Relaxed structures: P213 OsSi(110) on F-43m GaP(110)

2 cells of OsSi(110) on 3 of GaP(110), with [1-10] along [1-1-2]; the film is strained by −0.8% and −0.8% in the plane and +0.8% along its normal. The learned potential PET-MAD placed the film on the substrate, for up to three pairs of terminations. DFT then relaxed up to 6 Å on each side of the interface, with the rest of the substrate held and the rest of the film rigid, and the same atoms of each slab alone.

The interface (30 Ga, 56 Os, 30 P and 56 Si atoms), relaxed in r2SCAN+rVV10:
172
Lattice="3.8427 5.4344 0 -7.6854 5.4344 0 0 0 56" pbc="T T F"
P -0.006 1.202 7.165
P -3.849 6.637 7.165
P -0.006 6.637 7.165
Ga -1.927 2.338 7.765
Ga -5.77 7.773 7.765
Ga -1.927 7.773 7.765
Ga 0 0.001 9.214
Ga -3.843 5.435 9.214
Ga -0.001 5.435 9.214
P -5.766 4.078 9.3
P -1.923 4.078 9.3
P 1.919 4.078 9.3
P -0.001 1.336 11.192
Ga -1.92 2.704 11.229
P -3.843 6.77 11.192
P -0.001 6.77 11.192
Ga -5.763 8.138 11.229
Ga -1.92 8.138 11.229
Ga 0 0 13.128
P -5.764 4.076 13.128
P -1.921 4.076 13.128
P 1.921 4.076 13.128
Ga -3.843 5.434 13.128
Ga 0 5.434 13.128
P 0 1.359 15.049
Ga -1.921 2.717 15.049
Ga 1.921 2.717 15.049
P -3.843 6.793 15.049
P 0 6.793 15.049
Ga -1.921 8.152 15.049
Ga 0 0 16.971
P -5.764 4.076 16.971
P -1.921 4.076 16.971
P 1.921 4.076 16.971
Ga -3.843 5.434 16.971
Ga 0 5.434 16.971
P 0 1.359 18.892
Ga -1.921 2.717 18.892
Ga 1.921 2.717 18.892
P -3.843 6.793 18.892
P 0 6.793 18.892
Ga -1.921 8.152 18.892
Ga -3.828 5.326 20.693
P -1.886 4.062 20.839
P 1.903 4.126 20.759
P -1.943 9.497 20.841
Ga -0.014 0.033 20.856
Ga -0.001 5.46 20.859
P -3.865 6.802 22.427
Ga 1.864 2.652 22.535
P -0.072 1.381 22.812
Ga -1.909 8.1 22.762
Ga -1.96 2.824 22.851
P 0.045 6.808 22.854
Ga -4.165 5.695 24.374
P -5.06 8.932 24.518
P -1.985 9.445 24.72
Ga -7.579 5.529 24.81
P -2.473 4.077 24.919
Ga 0.304 6.755 25.252
Si 1.25 4.204 25.939
Si -2.304 6.754 25.969
Os -4.568 7.429 26.365
Os -0.896 4.768 26.522
Si -0.799 2.37 26.583
Si -4.725 5.169 26.766
Os -3.175 3.379 27.211
Os -2.241 8.789 27.171
Os -7.036 6.124 27.257
Os 1.53 6.085 27.321
Si -4.355 9.598 27.959
Si -0.558 6.941 28.138
Os 1.088 3.373 28.171
Os -2.802 6.106 28.23
Si -5.275 6.899 28.717
Si -1.505 4.144 28.795
Si -0.528 1.381 29.237
Si -4.352 4.105 29.244
Os -2.792 2.057 29.847
Os -6.631 4.72 29.783
Si 1.085 5.104 29.837
Si -2.8 7.816 29.901
Os -0.358 3.346 30.684
Os -4.236 6.059 30.696
Os -1.328 6.08 30.69
Os -5.169 8.795 30.685
Os -0.868 0.639 31.527
Os -4.711 3.356 31.527
Si -2.487 4.15 31.523
Si -6.329 6.867 31.523
Si 0.442 6.854 32.102
Si -3.401 9.571 32.102
Si 1.403 4.134 32.637
Si -2.44 6.851 32.637
Si -0.869 2.365 33.209
Os -0.861 4.726 33.208
Si -4.712 5.082 33.209
Os -4.703 7.443 33.208
Os -3.261 3.365 34.055
Os -7.104 6.082 34.055
Os 1.541 6.074 34.062
Os -2.302 8.792 34.062
Os 1.054 3.356 34.907
Os -2.789 6.073 34.907
Si -0.565 6.867 34.903
Si -4.408 9.584 34.903
Si -1.48 4.137 35.482
Si -5.322 6.854 35.482
Si -0.519 1.417 36.017
Si -4.361 4.134 36.017
Os -2.782 2.009 36.588
Os -6.625 4.726 36.588
Si 1.053 5.082 36.589
Si -2.79 7.8 36.589
Os -0.381 3.357 37.442
Os -4.223 6.074 37.442
Os -1.34 6.082 37.435
Os -5.182 8.8 37.435
Os -0.868 0.639 38.287
Os -4.711 3.356 38.287
Si -2.487 4.15 38.283
Si -6.329 6.867 38.283
Si 0.442 6.854 38.862
Si -3.401 9.571 38.862
Si 1.403 4.134 39.397
Si -2.44 6.851 39.397
Si -0.869 2.365 39.969
Os -0.861 4.726 39.968
Si -4.712 5.082 39.969
Os -4.703 7.443 39.968
Os -3.261 3.365 40.815
Os -7.104 6.082 40.815
Os 1.541 6.074 40.822
Os -2.302 8.792 40.822
Os 1.054 3.356 41.667
Os -2.789 6.073 41.667
Si -0.565 6.867 41.663
Si -4.408 9.584 41.663
Si -1.48 4.137 42.242
Si -5.322 6.854 42.242
Si -0.519 1.417 42.777
Si -4.361 4.134 42.777
Os -2.782 2.009 43.348
Os -6.625 4.726 43.348
Si 1.053 5.082 43.349
Si -2.79 7.8 43.349
Os -0.374 3.336 44.185
Os -4.216 6.053 44.185
Os -1.323 6.068 44.16
Os -5.166 8.785 44.16
Os -0.894 0.639 45.037
Os -4.737 3.356 45.037
Si -2.509 4.098 45.007
Si -6.352 6.816 45.007
Si 0.475 6.852 45.632
Si -3.368 9.569 45.632
Si 1.351 4.026 46.106
Si -2.491 6.743 46.106
Os -0.883 4.719 46.632
Os -4.726 7.436 46.632
Si -0.909 2.277 46.909
Si -4.751 4.994 46.909
Os -3.216 3.224 47.508
Os -7.058 5.941 47.508
Os 1.511 5.895 47.562
Os -2.331 8.612 47.562
Os 0.934 3.249 48.333
Os -2.909 5.966 48.333
Si -0.659 6.81 48.272
Si -4.502 9.527 48.272
Si -1.429 4.074 48.886
Si -5.272 6.791 48.886

The strained slab of P213 OsSi(110) alone (56 Os and 56 Si atoms), relaxed in r2SCAN+rVV10:
112
Lattice="3.8427 5.4344 0 -7.6854 5.4344 0 0 0 36" pbc="T T F"
Si 1.488 4.066 6.5
Si -2.354 6.783 6.501
Si -0.828 2.462 7.063
Os -0.802 4.843 7.116
Si -4.671 5.179 7.063
Os -4.645 7.56 7.116
Os -3.085 3.452 7.885
Os 1.702 6.092 7.942
Os -6.928 6.17 7.885
Os -2.141 8.809 7.942
Si -0.519 6.944 8.424
Si -4.361 9.661 8.424
Os 1.073 3.404 8.815
Os -2.769 6.122 8.815
Si -1.37 4.237 9.325
Si -5.212 6.954 9.325
Si -0.524 1.411 9.771
Si -4.367 4.128 9.771
Os -2.818 2.029 10.376
Os -6.661 4.746 10.376
Si 1.088 5.118 10.428
Si -2.755 7.835 10.428
Os -0.388 3.331 11.283
Os -4.231 6.049 11.283
Os -1.333 6.057 11.271
Os -5.176 8.774 11.271
Si -2.513 4.134 12.087
Os 2.949 6.057 12.092
Si -6.356 6.851 12.087
Os -0.894 8.774 12.092
Si 0.415 6.838 12.667
Si -3.427 9.556 12.667
Si 1.377 4.118 13.201
Si -2.466 6.835 13.201
Si -0.895 2.349 13.773
Os -0.887 4.71 13.772
Si -4.738 5.067 13.773
Os -4.73 7.427 13.772
Os -3.287 3.349 14.62
Os -7.13 6.067 14.62
Os 1.514 6.059 14.626
Os -2.328 8.776 14.626
Os 1.027 3.34 15.472
Os -2.816 6.057 15.472
Si -0.592 6.851 15.467
Si -4.434 9.569 15.467
Si -1.506 4.121 16.047
Si -5.349 6.838 16.047
Si -0.545 1.401 16.581
Si -4.388 4.118 16.581
Os -2.808 1.993 17.152
Os -6.651 4.71 17.152
Si 1.026 5.067 17.153
Si -2.817 7.784 17.153
Os -0.407 3.341 18.006
Os -4.25 6.059 18.006
Os -1.366 6.067 18
Os -5.209 8.784 18
Si -2.513 4.134 18.848
Si -6.356 6.851 18.848
Os 2.949 6.057 18.852
Os -0.894 8.774 18.852
Si 0.415 6.838 19.427
Si -3.427 9.556 19.427
Si 1.377 4.118 19.962
Si -2.466 6.835 19.962
Si -0.895 2.349 20.533
Os -0.887 4.71 20.532
Si -4.738 5.067 20.533
Os -4.73 7.427 20.532
Os -3.287 3.349 21.38
Os -7.13 6.067 21.38
Os 1.514 6.059 21.386
Os -2.328 8.776 21.386
Os 1.027 3.34 22.232
Os -2.816 6.057 22.232
Si -0.592 6.851 22.227
Si -4.434 9.569 22.227
Si -1.506 4.121 22.807
Si -5.349 6.838 22.807
Si -0.545 1.401 23.341
Si -4.388 4.118 23.341
Os -2.808 1.993 23.912
Os -6.651 4.71 23.912
Si 1.026 5.067 23.913
Si -2.817 7.784 23.913
Os -0.4 3.32 24.75
Os -4.243 6.037 24.75
Os -1.349 6.053 24.724
Os -5.192 8.77 24.724
Si -2.536 4.083 25.571
Os 2.922 6.058 25.602
Si -6.378 6.8 25.571
Os -0.921 8.775 25.602
Si 0.449 6.836 26.196
Si -3.394 9.554 26.196
Si 1.325 4.01 26.671
Si -2.518 6.727 26.671
Os -0.909 4.703 27.197
Os -4.752 7.42 27.197
Si -0.935 2.261 27.474
Si -4.778 4.979 27.474
Os -3.242 3.208 28.073
Os -7.085 5.925 28.073
Os 1.485 5.879 28.127
Os -2.358 8.596 28.127
Si -0.685 6.794 28.837
Si -4.528 9.512 28.837
Os 0.908 3.234 28.898
Os -2.935 5.951 28.898
Si -1.455 4.058 29.451
Si -5.298 6.776 29.451
